Relaxed structures: amorphous SiO2/HfO2 with an oxide layer of 50% Ag and 50% C

Each slab has the added oxide between SiO2 below and HfO2 above. Learned potentials melted, quenched and relaxed it. DFT then relaxed only its middle, for up to 12 steps.

A slab (Ag4C4Hf24O106Si24), relaxed in r2SCAN:
162
Lattice="10.5 0 0 0 10.5 0 0 0 30" pbc="T T F"
O 0.985 2.749 5.493
O 1.237 5.369 5.62
O 4.037 5.784 5.691
O 2.299 7.861 5.845
O 2.121 0.061 5.867
O 10.129 0.573 5.868
O 9.185 4.072 6.076
Si 1.067 1.28 6.202
Si 0.334 4.105 6.19
O 6.572 4.59 6.179
Si 2.515 6.272 6.168
O 6.233 7.219 6.239
O 8.583 8.67 6.172
O 7.373 2.01 6.255
Si 5.492 5.781 6.505
Si 7.741 3.559 6.707
Si 1.964 9.177 6.742
O 6.373 9.893 6.712
Si 9.562 9.841 6.78
Si 7.108 8.425 6.871
Si 7.122 0.737 7.27
O 0.416 9.106 7.292
O 8.574 0.166 7.797
O 1.441 1.63 7.771
O 0.587 4.054 7.791
O 2.531 6.176 7.785
O 5.068 5.57 8.065
O 2.905 9.26 8.068
O 3.155 3.699 8.336
O 7.752 3.458 8.362
O 7.347 8.009 8.431
O 6.284 1.317 8.527
Si 1.657 3.068 8.507
Si 3.575 5.255 8.62
Ag 9.015 5.041 9.156
O 0.034 6.434 9.24
Si 6.722 2.622 9.414
Si 3.017 8.979 9.67
O 9.519 8.903 9.831
Si 7.91 8.576 9.861
O 1.22 2.866 10.046
O 5.622 3.532 10.013
Si 0.145 7.714 10.113
O 4.223 7.926 10.116
O 3.452 5.473 10.204
O 1.599 8.394 10.215
O 7.897 2.099 10.407
O 3.307 10.346 10.459
O 7.872 7.233 10.778
O 7.164 9.693 10.838
Si 4.234 6.589 11.067
O 5.689 6.007 11.547
Si 1.029 2.592 11.649
Ag 4.2 3.078 11.595
O 10.293 7.24 11.76
Si 8.317 2.434 11.904
Si 3.076 0.316 12.018
O 1.538 1.036 11.964
O 9.915 2.672 12.006
Ag 0.997 5.47 12.182
Si 8.701 7.33 12.162
O 3.216 6.852 12.322
O 7.442 3.766 12.37
Si 7.457 10.019 12.446
O 1.87 3.61 12.529
Si 6.702 5.206 12.59
O 8.024 1.023 12.696
O 4.194 1.173 12.656
Ag 0.146 9.971 12.658
O 8.654 8.859 12.78
O 2.755 9.419 12.887
O 7.966 6.199 13.039
Si 3.055 7.973 13.508
O 6.446 9.679 13.631
O 5.713 5.123 13.878
O 4.598 7.754 14.142
O 2.017 7.6 14.66
Si 5.067 6.276 14.782
O 9.976 10.043 15.272
C 9.883 8.912 15.524
Hf 5.989 9.039 15.454
O 3.856 5.723 15.694
O 1.364 2.798 15.832
C 1.259 3.95 15.813
O 1.094 5.12 15.801
O 9.792 7.775 15.751
O 6.117 6.894 15.86
O 8.347 2.178 16.008
O 4.618 10.184 16.105
Hf 2.252 7.072 16.66
O 7.325 9.272 16.892
C 8.691 2.301 17.096
O 5.983 4.115 17.076
O 1.77 9.061 17.183
O 3.987 7.823 17.321
Hf 4.905 5.975 17.541
Hf 3.642 9.929 17.808
O 9.071 2.463 18.194
C 5.838 3.591 18.224
O 3.066 5.499 18.18
O 2.978 1.243 18.252
O 1.096 6.894 18.309
O 6.07 2.375 18.468
O 6.256 7.034 18.602
Hf 7.364 8.772 18.804
O 9.247 7.962 18.864
Hf 0.696 8.842 18.925
O 5.381 9.986 19.05
O 10.438 0.152 19.089
O 5.368 4.409 19.162
O 2.462 9.641 19.732
O 7.984 5.071 19.92
O 7.794 10.424 19.907
Hf 2.199 6.136 19.973
Hf 2.344 1.105 20.089
Hf 5.991 1.101 20.137
Hf 9.33 1.304 20.236
O 0.589 5.037 20.237
Hf 9.501 6.254 20.177
Hf 6.229 5.985 20.337
O 4.188 6.672 20.525
O 4.161 1.891 20.679
O 0.659 2.124 20.684
O 7.61 2.287 20.714
O 7.567 7.52 20.739
O 0.771 7.634 20.675
O 2.414 0.971 22.324
O 5.923 0.975 22.321
O 9.424 0.974 22.317
O 2.412 6.223 22.325
O 5.921 6.228 22.321
O 9.419 6.227 22.328
O 2.417 3.495 22.523
O 5.92 3.499 22.514
O 9.418 3.502 22.515
O 2.427 8.748 22.52
O 9.429 8.749 22.52
O 5.926 8.751 22.512
Hf 0.666 2.381 22.806
Hf 4.17 2.384 22.809
Hf 7.671 2.383 22.802
Hf 0.676 7.632 22.814
Hf 4.176 7.634 22.807
Hf 7.676 7.634 22.808
Hf 2.418 4.966 23.909
Hf 5.921 4.968 23.903
Hf 9.418 4.967 23.909
Hf 2.427 10.217 23.909
Hf 5.929 10.216 23.904
Hf 9.429 10.219 23.904
O 0.67 1.006 24.278
O 4.172 1.008 24.277
O 7.68 1.008 24.272
O 0.664 3.815 24.335
O 4.172 3.819 24.334
O 7.668 3.817 24.331
O 0.67 6.256 24.285
O 4.168 6.258 24.275
O 7.667 6.26 24.281
O 0.68 9.064 24.341
O 4.182 9.067 24.335
O 7.675 9.067 24.333

A slab (Ag4C4Hf24O106Si24), relaxed in r2SCAN:
162
Lattice="10.5 0 0 0 10.5 0 0 0 29" pbc="T T F"
O 3.092 10.142 5.04
O 5.09 1.649 5.058
O 2.459 2.173 5.073
O 7.808 2.2 5.322
O 2.63 7.328 5.347
Si 3.602 1.123 5.543
O 10.441 2.784 5.637
O 6.095 4.151 5.584
O 2.141 4.635 5.731
O 9.418 0.23 5.801
Si 6.279 2.517 5.774
O 0.182 6.115 5.793
Si 3.26 8.761 5.89
Si 1.507 3.139 5.97
Si 9.194 1.832 6.099
Si 1.749 6.162 6.123
O 4.846 8.746 6.114
O 8.343 5.433 6.23
O 9.32 8.074 6.357
O 6.265 6.781 6.53
Si 6.777 5.261 6.574
Si 9.443 6.507 6.729
O 7.219 9.412 6.652
Si 8.832 9.543 6.753
Si 6.088 8.315 7.02
O 3.617 1.126 7.174
O 6.202 2.205 7.373
O 2.619 8.9 7.368
O 1.699 2.822 7.565
O 8.988 1.961 7.724
O 1.749 6.509 7.73
O 6.53 4.688 8.074
Si 3.077 2.262 8.201
O 4.138 3.494 8.301
O 9.324 9.931 8.252
O 9.465 6.393 8.36
Si 2.61 7.685 8.443
Si 5.746 3.326 8.451
O 5.972 8.357 8.653
O 3.969 6.852 8.756
Si 9.1 0.896 8.939
O 2.894 1.51 9.594
Si 5.112 7.492 9.722
O 7.737 0.846 9.828
O 10.348 1.449 9.831
O 10.153 4.125 9.823
Si 9.742 5.725 9.849
O 2.022 8.391 9.752
O 6.132 2.929 9.956
O 5.957 6.389 10.491
O 5.169 0.651 10.721
Si 6.54 1.537 10.677
Si 10.453 2.81 10.719
O 8.398 5.781 10.72
O 0.358 6.521 10.708
Si 3.602 0.961 10.923
O 4.354 8.326 10.89
Si 2.785 8.644 11.157
O 1.48 2.99 11.345
Si 7.205 6.491 11.535
O 2.759 10.23 11.498
O 7.569 8.093 11.765
O 3.483 2.237 11.99
O 9.509 2.549 11.984
C 2.598 3.22 11.969
O 7.005 1.853 12.179
Si 0.584 7.014 12.27
O 2.071 7.746 12.277
O 2.864 4.284 12.523
O 10.032 8.229 12.607
O 8.739 10.495 12.626
Si 8.478 1.604 12.849
Si 8.58 8.891 12.767
O 6.871 5.721 12.893
Ag 4.961 4.796 13.036
O 0.437 5.846 13.313
O 4.167 0.189 14.005
Ag 8.833 5.132 13.983
C 3.024 0.376 14.127
O 1.875 0.543 14.161
O 8.564 2.16 14.326
O 7.918 8.683 14.273
Ag 0.975 4.267 14.627
O 5.877 7.962 14.78
C 7.142 7.805 14.879
O 7.698 6.9 15.539
O 3.372 2.296 15.857
Ag 4.974 3.643 15.924
O 2.893 9.015 15.945
O 0.627 2.663 15.984
Hf 9.208 2.676 16.18
O 3.325 6.031 16.219
Hf 4.321 7.678 16.159
O 8.672 4.562 16.328
O 8.171 0.882 16.626
Hf 2.275 2.155 17.338
O 5.863 7.24 17.418
O 0.804 0.49 17.515
O 6.22 4.437 17.529
Hf 7.647 5.934 17.491
Hf 1.974 9.309 17.645
O 6.288 0.483 17.674
C 7.574 0.506 17.676
O 0.923 7.451 17.666
O 1.567 4.11 17.909
Hf 2.346 5.959 17.997
O 8.476 7.723 18.184
O 3.462 7.922 18.212
O 3.26 0.216 18.32
O 9.443 2.547 18.303
O 8.24 0.158 18.726
O 3.9 2.626 18.669
O 9.131 5.432 18.887
Hf 4.988 0.717 19.226
Hf 10.189 0.716 19.168
Hf 5.231 4.023 19.197
Hf 10.493 4.011 19.231
O 3.879 5.614 19.203
Hf 10.057 7.385 19.179
Hf 5.14 7.421 19.278
O 0.593 9.308 19.572
O 1.017 5.854 19.742
O 6.393 5.855 19.739
O 5.731 9.313 19.74
O 0.959 2.206 19.772
O 6.2 2.296 19.797
O 4.968 0.55 21.381
O 10.218 0.555 21.369
O 4.963 4.045 21.383
O 10.213 4.051 21.37
O 4.965 7.541 21.383
O 10.216 7.553 21.371
O 2.247 0.55 21.565
O 7.496 0.548 21.575
O 7.49 4.045 21.583
O 2.243 4.054 21.567
O 7.493 7.547 21.578
O 2.245 7.553 21.567
Hf 1.13 2.301 21.849
Hf 6.379 2.295 21.87
Hf 1.129 5.802 21.851
Hf 6.379 5.796 21.869
Hf 1.13 9.302 21.851
Hf 6.382 9.297 21.865
Hf 3.713 0.548 22.962
Hf 8.971 0.549 22.96
Hf 3.712 4.05 22.964
Hf 8.971 4.046 22.962
Hf 3.712 7.549 22.964
Hf 8.969 7.548 22.961
O 5.009 2.296 23.342
O 10.266 2.301 23.327
O 5.01 5.794 23.342
O 10.265 5.8 23.328
O 5.008 9.298 23.332
O 10.264 9.304 23.326
O 2.567 2.301 23.378
O 7.823 2.295 23.395
O 2.566 5.803 23.383
O 7.825 5.8 23.391
O 2.566 9.3 23.386
O 7.823 9.3 23.392

A slab (Ag4C4Hf24O106Si24), relaxed in r2SCAN:
162
Lattice="10.5 0 0 0 10.5 0 0 0 30" pbc="T T F"
O 4.387 8.602 5.492
O 2.157 7.042 5.632
O 7.006 9.18 5.657
O 1.742 9.541 5.71
O 4.971 0.527 5.902
O 9.665 8.575 5.92
Si 2.89 8.423 6.067
Si 5.517 9.542 6.209
O 5.868 2.868 6.347
O 10.315 5.756 6.312
O 10.125 0.453 6.44
O 2.182 4.626 6.372
O 7.888 6.806 6.416
O 8.047 4.34 6.516
Si 8.16 8.385 6.491
Si 0.329 9.527 6.53
Si 1.388 6 6.609
O 3.144 2.26 6.655
Si 4.702 1.822 6.813
O 0.4 2.81 6.83
Si 8.85 5.644 6.98
Si 1.938 3.24 7.135
Si 7.188 3.207 7.238
Si 9.874 1.693 7.412
O 8.286 2.009 7.394
O 3.113 8.473 7.684
O 5.635 9.435 7.822
O 1.496 6.551 8.141
O 8.072 8.752 8.085
O 0.643 9.047 8.067
O 4.987 1.571 8.406
O 8.966 5.626 8.604
Si 1.843 8.073 8.609
O 1.97 3.516 8.719
O 6.578 3.609 8.708
O 10.328 1.296 8.896
Si 6.776 9.222 8.949
Ag 3.243 0.518 9.505
Si 5.546 2.641 9.551
O 3.48 5.63 9.679
Si 2.904 4.179 9.921
Ag 5.608 5.855 9.918
O 7.273 10.451 9.857
O 4.212 3.232 10.139
Si 9.371 6.15 10.072
O 6 8.247 10.064
O 2.297 8.292 10.094
O 10.107 7.593 10.23
Si 0.134 1.019 10.462
O 10.376 5.101 10.726
O 1.682 0.92 10.827
O 6.24 2.004 10.829
O 9.893 10.104 10.821
O 7.966 6.253 10.921
Si 6.825 0.58 11.307
O 9.834 2.133 11.329
O 2.068 3.909 11.311
Si 10.159 8.688 11.475
Si 2.349 7.826 11.64
Si 5.453 8.482 11.636
Si 1.023 4.996 11.868
O 5.677 10.067 11.884
O 1.927 6.335 12.034
O 3.908 8.142 12
O 1.101 8.691 12.26
Si 7.91 6.96 12.423
O 8.937 8.217 12.434
O 7.868 0.842 12.467
O 6.386 7.521 12.566
Si 9.131 1.862 12.8
Ag 1.609 1.136 13.132
O 8.48 3.314 13.21
O 0.273 4.684 13.253
O 8.348 5.889 13.519
O 10.085 1.28 13.901
Si 9.254 4.561 13.884
O 3.184 2.612 14.616
C 3.39 3.746 14.775
O 3.612 4.874 14.931
O 4.272 8.31 14.976
O 9.414 4.446 15.462
O 8.733 10.047 15.847
C 4.649 7.696 15.87
C 8.801 0.646 16.186
O 8.785 1.743 16.612
O 1.428 0.808 16.838
O 5.048 7.062 16.771
O 1.725 9.062 17.049
O 8.297 6.602 17.198
Hf 9.556 5.125 17.287
O 0.738 6.144 17.286
C 1.97 10.252 17.316
O 2.837 0.09 18.312
Ag 4.964 1.997 18.317
O 7.546 3.872 18.455
O 3.034 3.069 18.575
O 10.353 3.473 18.578
O 6.88 1.045 18.704
Hf 1.304 7.369 18.724
O 10.158 8.635 18.731
O 6.65 8.748 18.68
O 10.144 0.891 18.818
Hf 1.471 1.806 18.846
Hf 8.383 7.593 18.892
O 3.285 7.984 18.906
Hf 8.513 2.084 19.052
Hf 5.199 7.332 19.126
O 4.739 5.401 19.34
O 9.664 6.068 19.436
O 1.749 5.646 19.918
O 6.964 6.414 19.859
Hf 6.657 4.48 20.125
Hf 3.293 4.249 20.153
Hf 6.69 10.153 20.243
O 4.81 0.34 20.299
Hf 10.496 4.546 20.331
Hf 3.21 9.682 20.255
Hf 10.19 9.959 20.318
O 1.585 0.514 20.411
O 8.461 0.696 20.626
O 1.496 3.147 20.702
O 8.549 3.451 20.718
O 1.388 8.469 20.686
O 8.484 8.649 20.733
O 5.059 3.326 20.764
O 4.994 8.357 20.779
O 3.245 4.437 22.394
O 6.747 4.434 22.393
O 10.244 4.436 22.392
O 3.252 9.682 22.389
O 6.746 9.686 22.391
O 10.253 9.687 22.388
O 3.248 1.909 22.579
O 6.743 1.908 22.584
O 10.245 1.911 22.586
O 3.246 7.157 22.59
O 6.75 7.156 22.581
O 10.242 7.16 22.587
Hf 1.496 3.026 22.872
Hf 4.995 3.028 22.874
Hf 8.494 3.026 22.875
Hf 1.495 8.273 22.872
Hf 4.998 8.274 22.873
Hf 8.495 8.276 22.872
Hf 3.248 0.438 23.971
Hf 6.744 0.44 23.975
Hf 10.247 0.438 23.973
Hf 3.243 5.688 23.979
Hf 6.746 5.69 23.976
Hf 10.241 5.688 23.978
O 1.493 4.392 24.348
O 4.992 4.396 24.349
O 8.493 4.396 24.348
O 1.5 9.643 24.343
O 4.999 9.645 24.346
O 8.499 9.649 24.34
O 1.5 1.584 24.396
O 4.993 1.589 24.402
O 8.493 1.589 24.401
O 1.489 6.835 24.402
O 4.998 6.837 24.4
O 8.492 6.84 24.407

A slab (Ag4C4Hf24O106Si24), relaxed in r2SCAN:
162
Lattice="10.5 0 0 0 10.5 0 0 0 29" pbc="T T F"
O 2.104 0.169 5.132
O 1.002 2.716 5.07
O 2.278 7.878 5.091
O 9.487 4.816 5.187
O 1.642 5.239 5.198
O 3.65 2.209 5.335
O 10.461 9.365 5.394
Si 0.465 4.179 5.612
Si 2.14 1.703 5.684
Si 1.547 9.244 5.673
O 7.857 9.764 5.74
O 6.905 5.936 5.835
O 4.192 6.049 5.777
Si 2.596 6.413 5.796
O 9.032 7.354 5.778
O 5.622 3.816 5.934
Si 8.516 5.862 6.048
O 6.033 1.217 6.106
Si 9.152 8.893 6.206
Si 4.952 2.414 6.282
Si 5.515 5.344 6.449
Si 6.982 0.121 6.809
O 0.287 3.91 7.202
O 2.01 1.713 7.321
O 1.738 9.137 7.277
O 2.138 6.531 7.351
O 8.753 5.523 7.612
O 6.092 9.52 7.639
O 8.085 0.843 7.792
O 4.447 2.524 7.833
O 9.304 9.105 7.841
O 5.449 5.414 8.085
O 3.814 0.083 8.2
Si 2.284 7.912 8.174
Si 9.769 4.477 8.302
Si 3.244 1.565 8.363
O 3.886 8.082 8.422
Si 4.805 9.402 8.61
Si 8.949 10.376 8.81
O 8.849 3.357 9.037
O 0.163 5.205 9.416
O 1.324 7.866 9.443
O 10.284 0.384 9.635
Si 5.408 5.212 9.698
O 2.903 1.805 9.902
O 7.902 10.144 10.04
O 5.234 9.528 10.141
O 4.072 4.39 10.182
O 6.787 4.535 10.249
Si 8.115 3.607 10.471
O 5.203 6.644 10.475
O 7.603 2.178 11.041
Si 0.168 5.12 11.032
Si 1.216 7.807 11.045
Si 0.129 0.197 11.251
Si 7.796 0.595 11.366
O 9.284 4.312 11.403
O 1.632 4.504 11.402
Si 2.867 1.495 11.495
O 2.75 7.563 11.481
Si 3.224 4.331 11.585
O 0.207 6.655 11.559
O 0.653 9.209 11.57
Si 4.249 7.046 11.731
Si 5.124 9.806 11.716
O 1.299 1.191 11.773
O 3.83 0.267 11.946
O 9.251 0.448 12.087
O 6.496 0.053 12.19
O 3.405 2.851 12.231
O 4.965 8.339 12.446
O 3.954 5.561 12.479
O 9.566 4.505 14.487
O 1.274 4.657 14.499
Ag 4.962 5.795 14.492
O 7.421 9.115 14.681
O 3.231 1.272 14.875
O 8.672 1.36 14.898
C 0.191 4.173 14.99
C 4.074 2.001 15.172
C 6.496 9.587 15.19
C 9.513 0.699 15.323
O 4.948 2.747 15.418
O 5.57 10.117 15.66
O 10.355 10.463 15.678
Ag 7.919 4.396 15.857
O 0.251 3.318 15.98
Ag 2.813 4.812 15.97
O 5.882 6.744 16.02
Ag 8.08 7.111 16.283
O 6.775 4.633 17.713
O 4.202 4.897 17.683
O 9.387 8.368 17.71
O 4.155 1.447 17.802
O 9.417 1.424 17.795
O 9.447 5.062 17.802
O 4.173 8.527 17.788
O 1.383 1.405 17.871
O 6.638 1.442 17.872
O 1.422 5.05 17.902
Hf 5.345 6.818 17.947
O 1.364 8.446 17.892
O 6.665 8.608 17.858
Hf 0.114 3.181 18.067
Hf 5.37 3.148 18.199
Hf 0.129 10.208 18.175
Hf 5.327 10.237 18.243
Hf 0.12 6.718 18.308
Hf 2.746 1.47 19.347
Hf 8.034 1.45 19.327
Hf 8.015 4.942 19.325
Hf 8.006 8.446 19.35
Hf 2.782 8.455 19.341
Hf 2.803 4.958 19.368
O 9.138 3.217 19.522
O 3.876 6.691 19.477
O 3.914 3.22 19.613
O 6.616 6.653 19.636
O 9.157 10.158 19.562
O 9.159 6.723 19.688
O 3.886 10.218 19.655
O 1.374 3.208 19.763
O 6.606 3.204 19.827
O 1.356 10.207 19.806
O 6.619 10.216 19.835
O 1.385 6.719 19.867
O 2.515 1.458 21.484
O 7.762 1.454 21.472
O 2.518 4.956 21.491
O 7.765 4.961 21.475
O 2.515 8.451 21.484
O 7.763 8.453 21.479
O 5.235 1.447 21.672
O 10.491 1.457 21.674
O 5.24 4.95 21.681
O 10.492 4.953 21.678
O 5.239 8.447 21.678
O 10.49 8.454 21.672
Hf 1.109 3.205 21.973
Hf 6.351 3.199 21.956
Hf 1.109 6.704 21.969
Hf 6.357 6.7 21.966
Hf 1.106 10.204 21.964
Hf 6.353 10.199 21.961
Hf 3.771 1.446 23.069
Hf 9.018 1.453 23.058
Hf 3.774 4.947 23.074
Hf 9.018 4.953 23.061
Hf 3.771 8.445 23.069
Hf 9.021 8.454 23.061
O 2.479 3.198 23.447
O 7.726 3.206 23.424
O 2.479 6.705 23.446
O 7.728 6.705 23.44
O 2.479 10.203 23.435
O 7.727 10.209 23.43
O 4.923 3.193 23.491
O 10.166 3.202 23.493
O 4.922 6.695 23.496
O 10.168 6.705 23.487
O 4.922 10.196 23.494
O 10.168 10.204 23.487

A slab (Ag4C4Hf24O106Si24), relaxed in r2SCAN:
162
Lattice="10.5 0 0 0 10.5 0 0 0 30" pbc="T T F"
O 3.56 4.599 5.449
O 1.228 3.155 5.652
O 6.222 5.467 5.704
O 5.62 2.829 5.776
O 1.014 5.761 5.802
O 0.452 0.403 6.047
Si 5.069 4.354 6.096
Si 2.032 4.522 6.101
O 8.871 6.285 6.117
O 6.392 0.08 6.161
O 6.923 8.059 6.225
O 0.21 8.219 6.307
Si 7.275 6.494 6.459
Si 0.953 1.858 6.613
Si 10.4 6.647 6.604
Si 6.131 1.59 6.728
Si 7.186 9.444 7.04
Si 10.399 9.663 6.98
O 2.431 1.623 7.223
O 8.786 9.761 7.15
O 7.603 1.926 7.287
O 10.278 2.245 7.668
O 4.848 4.446 7.703
O 2.263 4.556 7.713
O 5.017 1.381 7.881
O 8.531 4.134 8.043
O 7.056 6.276 8.05
Si 8.781 2.547 8.175
O 0.083 6.417 8.214
Si 3.51 1.493 8.415
O 0.661 9.747 8.425
O 6.623 9.384 8.575
Si 3.548 4.322 8.672
Si 7.683 5.137 8.981
O 3.064 0.186 9.224
O 3.448 2.837 9.32
O 8.624 2.097 9.706
Si 10.324 6.031 9.746
Si 1.561 10.267 9.672
O 6.574 4.412 9.883
O 3.623 5.373 9.872
O 8.764 5.745 9.992
Si 6.56 9.364 10.203
O 0.648 4.727 10.286
O 0.825 1.052 10.352
O 7.049 0.31 10.806
O 0.109 7.235 10.785
O 7.429 8.105 10.782
O 5.054 9.091 10.776
O 1.808 9.181 10.833
Si 8.004 1.586 11.111
Si 6.55 4.303 11.508
Si 3.806 5.307 11.484
O 7.276 2.873 11.841
Si 0.363 1.339 11.888
O 4.994 4.301 11.927
Si 0.954 4.426 11.864
O 4.03 6.835 11.9
O 9.261 1.093 12.023
O 7.171 5.681 12.118
Si 4.648 8.304 12.149
O 2.491 4.72 12.19
Si 7.36 7.303 12.231
O 0.611 2.903 12.26
Si 10.354 7.135 12.387
Si 1.876 9.325 12.45
O 0.075 5.527 12.739
O 1.215 0.285 12.812
O 8.858 7.557 12.849
O 6.061 8.022 12.945
O 3.44 9.135 12.89
O 0.933 8.136 13.07
Ag 9.207 4.662 14.45
O 7.459 6.124 14.911
Ag 9.621 9.146 15.302
O 2.852 6.631 15.467
O 7.924 0.953 15.704
C 3.523 7.538 15.692
O 7.492 9.253 15.848
O 4.229 8.46 15.853
O 1.254 9.196 15.946
C 7.578 6.439 16.111
C 7.183 10.486 16.064
O 0.626 0.803 16.214
O 9.072 3.55 16.33
C 1.462 10.333 16.474
O 6.066 0.153 16.708
O 8.733 6.265 16.742
O 6.609 6.91 16.793
Hf 9.526 1.755 17.049
O 2.484 0.049 17.217
Hf 5.834 8.634 17.645
Ag 10.063 7.892 17.671
Ag 6.1 2.176 17.902
Hf 9.317 4.618 18.077
O 8.769 0.384 18.21
O 0.503 5.596 18.213
O 0.208 2.803 18.268
O 4.591 7.34 18.461
O 8.061 2.93 18.675
O 4.085 2.212 18.838
O 7.266 8.824 19.029
O 4.769 9.769 19.068
Hf 3.13 0.445 19.181
O 1.006 7.904 19.306
O 7.965 5.57 19.403
O 1.032 0.478 19.508
Hf 8.082 0.301 20.001
Hf 0.949 5.889 20.087
Hf 0.722 2.54 20.187
O 2.168 4.159 20.174
O 9.936 4.187 20.29
Hf 7.949 7.416 20.3
Hf 4.223 7.986 20.285
Hf 4.01 3.366 20.433
Hf 7.675 3.635 20.488
O 5.802 4.196 20.493
Hf 0.768 9.279 20.608
O 9.218 9.29 20.633
O 2.828 9.483 20.646
O 6.615 1.537 20.749
O 9.485 1.573 20.869
O 2.714 1.727 20.881
O 2.746 6.696 20.865
O 6.069 7.134 20.914
O 9.781 6.746 20.957
O 0.891 2.849 22.499
O 4.394 2.852 22.496
O 7.885 2.855 22.5
O 0.907 8.098 22.492
O 4.401 8.101 22.492
O 7.893 8.103 22.498
O 0.896 0.323 22.688
O 4.4 0.326 22.687
O 7.898 0.325 22.69
O 0.9 5.571 22.692
O 4.4 5.573 22.694
O 7.9 5.576 22.702
Hf 2.648 1.44 22.977
Hf 6.148 1.444 22.979
Hf 9.647 1.439 22.981
Hf 2.651 6.689 22.978
Hf 6.148 6.692 22.984
Hf 9.652 6.686 22.982
Hf 0.897 4.102 24.084
Hf 4.396 4.103 24.084
Hf 7.895 4.104 24.088
Hf 0.902 9.351 24.077
Hf 4.401 9.354 24.076
Hf 7.899 9.355 24.082
O 2.655 8.059 24.45
O 9.657 8.057 24.448
O 2.649 0.002 24.502
O 6.151 0.004 24.504
O 2.647 2.809 24.451
O 6.141 2.81 24.457
O 9.642 2.807 24.454
O 9.652 5.249 24.514
O 2.646 5.252 24.51
O 6.146 5.253 24.514
O 6.145 8.062 24.456
O 9.649 10.498 24.507

A slab (Ag4C4Hf24O106Si24), relaxed in r2SCAN:
162
Lattice="10.5 0 0 0 10.5 0 0 0 29" pbc="T T F"
O 8.038 7.598 5.038
O 1.297 8.131 5.124
O 9.515 9.741 5.061
O 1.614 5.299 5.241
O 1.598 0.231 5.288
O 8.597 4.931 5.424
O 2.584 2.646 5.538
O 6.602 9.758 5.517
Si 0.568 9.525 5.621
Si 8.099 9.102 5.668
O 4.185 0.449 5.999
O 0.085 3.268 6.036
Si 1.607 3.85 6.046
Si 8.619 6.443 6.002
Si 1.216 6.733 5.965
Si 2.69 1.112 6.121
O 10.165 6.702 6.404
Si 9.147 3.828 6.499
O 7.977 2.748 6.665
Si 5.559 10.349 6.657
O 0.426 9.484 7.248
O 2.138 6.81 7.3
O 8.351 9.051 7.28
O 6.371 1.012 7.404
O 7.773 6.522 7.375
O 2.039 4.202 7.564
O 2.243 1.185 7.69
O 9.152 0.88 7.865
Si 7.746 1.691 7.861
O 5.19 9.317 7.889
O 9.245 4.48 8.008
Si 9.56 9.828 8.035
Si 2.451 5.575 8.312
O 6.657 4.666 8.635
Si 8.066 5.465 8.555
O 4.051 5.562 8.558
Si 2.39 1.256 9.293
Si 5.216 4.773 9.348
O 7.525 2.039 9.418
O 4.75 3.259 9.471
Si 5.399 9.008 9.466
O 9.686 9.417 9.573
O 1.553 5.718 9.658
O 8.604 6.217 9.841
O 3.889 1.032 9.913
O 1.831 2.656 9.963
O 6.195 7.654 9.975
O 6.362 10.196 9.964
O 1.555 0.122 10.101
O 3.92 8.741 10.129
Si 7.084 0.981 10.599
Si 4.63 2.253 10.716
O 5.307 5.382 10.846
Si 9.357 9.711 11.131
O 8.462 0.532 11.312
Si 1.296 5.883 11.251
Si 5.902 6.797 11.344
Si 8.79 6.787 11.317
O 6.011 1.861 11.427
Si 2.075 2.946 11.556
O 9.382 3.302 11.607
Si 3.439 8.252 11.614
O 8.668 8.349 11.6
Si 1.555 0.04 11.73
O 10.271 6.26 11.728
O 2.291 7.092 11.684
O 3.664 2.879 11.848
O 1.555 4.42 11.958
O 7.349 6.347 12.062
O 0.147 9.867 12.093
O 4.785 7.553 12.26
O 2.771 9.602 12.281
O 1.492 1.594 12.361
C 8.748 3.423 12.573
O 6.411 9.892 12.755
O 8.117 3.575 13.533
C 7.018 10.029 13.81
O 5.172 4.893 13.912
O 7.417 0.726 14.235
Ag 8.002 6.525 14.172
Ag 0.403 1.81 14.588
O 7.341 9.009 14.564
C 5.046 5.612 14.817
O 3.147 1.76 15.11
C 3.488 0.676 15.367
O 3.784 10.075 15.564
O 4.907 6.345 15.705
O 8.886 6.979 15.969
Hf 7.857 1.34 16.11
O 9.603 2.541 16.129
O 9.442 10.276 16.336
Ag 8.381 4.675 16.35
Hf 8.077 8.714 16.527
O 6.441 2.54 16.572
O 6.804 10.352 16.982
Ag 10.442 6.255 17.635
O 1.303 4.419 17.708
O 6.665 7.824 17.745
O 1.398 8.292 17.673
O 1.299 1.087 17.79
O 4.023 4.634 17.818
O 6.591 4.832 17.834
O 4.111 8.076 17.914
O 4.369 1.1 18.011
Hf 0.203 2.86 17.968
Hf 0.265 9.787 17.98
Hf 5.216 3.008 18.179
Hf 5.13 6.316 18.235
Hf 5.213 9.743 18.293
O 9.02 8.893 18.421
O 8.948 3.177 18.721
Hf 2.48 4.655 19.399
O 8.842 6.22 19.354
Hf 2.515 8.008 19.408
Hf 2.662 1.135 19.462
Hf 7.753 4.541 19.48
O 3.599 2.898 19.603
Hf 7.737 7.859 19.559
O 3.583 9.823 19.646
O 3.697 6.315 19.66
O 1.085 2.786 19.83
O 6.294 3.044 19.818
O 6.367 9.533 19.84
O 1.006 9.834 19.841
O 1.232 6.345 19.872
O 6.308 6.337 19.918
O 2.274 1.065 21.543
O 7.525 1.065 21.547
O 2.272 4.565 21.545
O 7.524 4.564 21.549
O 2.275 8.065 21.541
O 7.526 8.064 21.547
O 4.997 1.065 21.739
O 10.246 1.065 21.735
O 4.995 4.563 21.739
O 10.245 4.566 21.739
O 4.999 8.064 21.738
O 10.246 8.065 21.738
Hf 0.86 2.816 22.026
Hf 6.112 2.815 22.031
Hf 0.86 6.316 22.025
Hf 6.111 6.313 22.029
Hf 0.862 9.815 22.024
Hf 6.113 9.814 22.029
Hf 3.525 1.063 23.129
Hf 8.777 1.063 23.13
Hf 3.523 4.562 23.129
Hf 8.775 4.564 23.133
Hf 3.525 8.063 23.126
Hf 8.775 8.065 23.131
O 2.229 2.816 23.501
O 7.481 2.817 23.506
O 2.228 6.319 23.5
O 7.479 6.316 23.505
O 2.23 9.818 23.498
O 7.48 9.817 23.504
O 4.671 2.814 23.556
O 9.923 2.813 23.553
O 4.67 6.312 23.551
O 9.922 6.315 23.554
O 4.671 9.813 23.552
O 9.923 9.815 23.552
